Relaxed point defects in Mg2AgInTe4 (Pmn21)

Each is one defect in a periodic cell, named by the atoms that it adds and removes. Nearby atoms may have rearranged, and its site needn't be the most stable one. Unless it was free, the lattice is the bulk crystal's, which may come from another functional.

One interstitial H atom (Ag6HIn6Mg12Te24, charge +1), loosely relaxed in r2SCAN:
49
Lattice="0 7.873 -7.5109 9.2012 0 -7.5109 -9.2012 -7.873 -7.5109" pbc="T T T"
Te -0.007 -1.314 -19.678
In -0.008 1.338 -18.77
Te 0 -6.518 -15.974
Te -2.338 -2.659 -15.961
Te 2.357 -2.662 -15.973
Te -4.59 1.305 -15.97
Te 6.927 5.263 -15.973
Te 4.618 1.321 -15.943
Te -0.003 1.43 -15.945
Ag 0.018 -1.293 -15.558
Mg -2.305 -5.303 -15.03
In -4.637 -1.333 -15.033
Mg -2.339 2.632 -15.016
Mg 2.34 2.625 -15.009
H 0.048 -1.268 -13.572
Te -2.326 -5.306 -12.23
Te 2.312 -5.293 -12.234
Te -4.624 -1.352 -12.22
Te 4.621 -1.35 -12.21
Te -2.359 2.627 -12.214
Te 2.356 2.627 -12.212
Te 6.884 2.611 -12.209
Te 4.607 6.489 -12.2
Te 0.01 -1.311 -11.83
Ag -4.632 -6.627 -11.257
Mg -6.917 -2.629 -11.278
Mg 6.902 5.239 -11.264
Mg 2.291 5.278 -11.262
Mg -2.448 -2.725 -11.245
Mg 2.454 -2.73 -11.209
Ag -4.625 1.258 -11.217
Ag 4.618 1.27 -11.217
In -0.002 1.561 -11.207
Te -2.276 -2.612 -8.466
Te 2.265 5.255 -8.46
Te 2.301 -2.62 -8.438
Te 4.596 1.301 -8.433
Te -0.002 1.379 -8.427
Mg -6.893 -5.305 -7.522
In -4.569 -1.317 -7.504
Ag 0.012 -1.27 -7.5
In 4.625 -1.343 -7.494
Mg -2.307 2.645 -7.49
Mg 2.325 2.628 -7.495
Ag -0.004 6.605 -7.466
Te 0.006 -1.309 -4.704
Te 2.314 2.615 -4.701
In -0.002 1.339 -3.763
Mg -2.278 -2.593 -3.748

One interstitial H atom (Ag6HIn6Mg12Te24, charge -1), loosely relaxed in r2SCAN:
49
Lattice="0 7.873 -7.5109 9.2012 0 -7.5109 -9.2012 -7.873 -7.5109" pbc="T T T"
Te -0.04 -1.257 -19.678
In -0.075 1.38 -18.65
Te -4.631 1.077 -16.196
Te -2.269 -2.658 -15.961
Te 2.193 -2.505 -15.995
Te 0.254 -6.361 -15.872
Te 4.542 1.343 -15.859
Te -0.309 1.58 -15.866
Te 6.954 5.278 -15.94
Mg -2.19 -5.323 -15.07
In -4.628 -1.445 -15.051
Ag -0.073 -1.07 -15.044
Mg 2.162 2.579 -15.036
Te -2.326 -5.236 -12.277
Te 4.587 -1.361 -12.196
Te -4.63 -1.338 -12.235
Te -0.005 -1.307 -12.219
Te 2.283 2.605 -12.219
Te 6.906 2.605 -12.171
Te 4.572 6.436 -12.245
Te 2.268 -5.277 -12.109
Te -2.341 2.602 -12.128
Ag -4.623 -6.614 -11.473
Mg -6.939 -2.582 -11.275
Mg -2.324 -2.601 -11.318
Mg 2.277 -2.624 -11.261
Mg 2.252 5.232 -11.257
Mg 6.902 5.253 -11.251
In -0.025 1.33 -11.248
Ag 4.578 1.273 -11.243
Ag -4.64 1.282 -11.146
Te 2.25 -2.621 -8.453
Te -2.287 -2.525 -8.525
Te 2.216 5.204 -8.453
Te 4.634 1.295 -8.428
Te -0.031 1.361 -8.431
In -4.631 -1.38 -7.516
In 4.588 -1.384 -7.543
Mg -2.336 2.628 -7.474
Mg 2.303 2.579 -7.522
Ag 0.004 6.749 -7.478
Ag -0.007 -1.263 -7.437
Mg -6.279 -4.98 -7.323
Mg -2.977 -4.988 -7.344
H -4.659 -4.27 -6.767
Te 2.279 2.655 -4.731
Te -0.025 -1.29 -4.633
Mg -2.323 -2.628 -3.724
In 0.024 1.357 -3.632

One interstitial H atom (Ag6HIn6Mg12Te24, atomic moments summing to 0.5 μB), loosely relaxed in r2SCAN:
49
Lattice="0 7.873 -7.5109 9.2012 0 -7.5109 -9.2012 -7.873 -7.5109" pbc="T T T"
Te -0.01 -1.319 -19.676
In -0.007 1.354 -18.754
Te 0.004 -6.519 -15.964
Te -2.329 -2.662 -15.962
Te 2.343 -2.665 -15.978
Te -4.593 1.301 -15.974
Te 6.944 5.258 -15.983
Te 4.623 1.329 -15.941
Te -0.001 1.43 -15.911
Ag 0.018 -1.283 -15.533
Mg -2.306 -5.3 -15.032
In -4.643 -1.348 -15.036
Mg -2.35 2.638 -15.015
Mg 2.353 2.639 -15.006
H 0.031 -1.149 -13.562
Te -2.348 -5.32 -12.241
Te 2.336 -5.308 -12.241
Te -4.624 -1.357 -12.214
Te 4.621 -1.33 -12.2
Te 2.4 2.647 -12.232
Te 6.881 2.615 -12.196
Te -2.42 2.652 -12.239
Te 4.61 6.496 -12.193
Te 0.008 -1.391 -11.827
Ag -4.634 -6.63 -11.254
Mg -2.444 -2.742 -11.262
Mg -6.92 -2.631 -11.275
Mg 6.901 5.239 -11.259
Mg 2.296 5.266 -11.277
Mg 2.458 -2.74 -11.239
Ag -4.62 1.25 -11.211
Ag 4.617 1.28 -11.205
In -0.011 1.547 -11.217
Te -2.255 -2.621 -8.483
Te 2.294 -2.618 -8.464
Te 2.246 5.252 -8.472
Te 4.593 1.301 -8.42
Te -0.002 1.382 -8.379
Mg -6.885 -5.299 -7.522
In 4.624 -1.362 -7.499
In -4.559 -1.328 -7.509
Ag 0.02 -1.266 -7.51
Mg -2.303 2.645 -7.48
Mg 2.317 2.628 -7.491
Ag -0.004 6.608 -7.459
Te 0.006 -1.318 -4.708
Te 2.324 2.616 -4.696
Mg -2.289 -2.6 -3.761
In -0.001 1.339 -3.766
